Crystal record: LaHSe2 (P21/m)

This crystal was built from LaHS2 (P21/m; itself a constructed crystal) by replacing S by Se.

r2SCAN: meta-GGA DFT (our DFT code), gave the structure
HSE06: hybrid DFT (VASP), at the r2SCAN geometry
PBEsol: plane-wave DFT (our DFT code), relaxed for itself

Computing times, on virtual CPUs of a shared Intel Xeon server
Method | k-points | One run
r2SCAN (our DFT code) | 5×6×4 | 2.4 min on 1 CPU
PBEsol (our DFT code) | 5×6×4 | 1.8 min on 1 CPU
r2SCAN+D3(BJ) (our DFT code) | 5×6×4 | 71 s on 1 CPU
HSE12s (our DFT code) | 3×4×2 | 2.4 min on 1 CPU
HSE06 (VASP) | 3×4×2 | not given
One run is the wall time to compute the 8-atom cell from scratch, at fixed geometry with those k-points, plus any analysis of its bands, orbitals and charges, which differs between methods.

The crystal is monoclinic (P21/m). Its primitive cell in JSON:
{"lattice_angstrom": [[5.8473, 0.0, -0.0062], [0.0, 4.6248, 0.0], [-2.5507, 0.0, 7.468]], "species": ["H", "H", "Se", "Se", "Se", "Se", "La", "La"], "fractional": [[0.5064, 0.75, 0.9264], [0.4936, 0.25, 0.0736], [0.7221, 0.75, 0.426], [0.2779, 0.25, 0.574], [0.7621, 0.75, 0.9399], [0.2379, 0.25, 0.0601], [0.1723, 0.75, 0.3187], [0.8277, 0.25, 0.6813]]}

La has 7 Se at 3.00 to 3.19 Å.

Band gap (eV): r2SCAN gives 2.41, HSE06 gives 2.91, PBEsol gives 1.85
Formation energy (eV/atom): r2SCAN gives −1.467, PBEsol gives −1.252
Volume per atom (Å³): r2SCAN gives 25.24, PBEsol gives 24.00
Mean static permittivity: r2SCAN gives 11.3
Harmonic-mean electron mass (m_e): r2SCAN gives 1.532, PBEsol gives 1.121
Long-wavelength refractive index: r2SCAN gives 2.38, PBEsol gives 2.58

In r2SCAN the gap is direct; the valence edge is mainly Se p.

At 0 K, r2SCAN finds no imaginary vibration at the zone centre, though PBEsol finds it unstable against strain.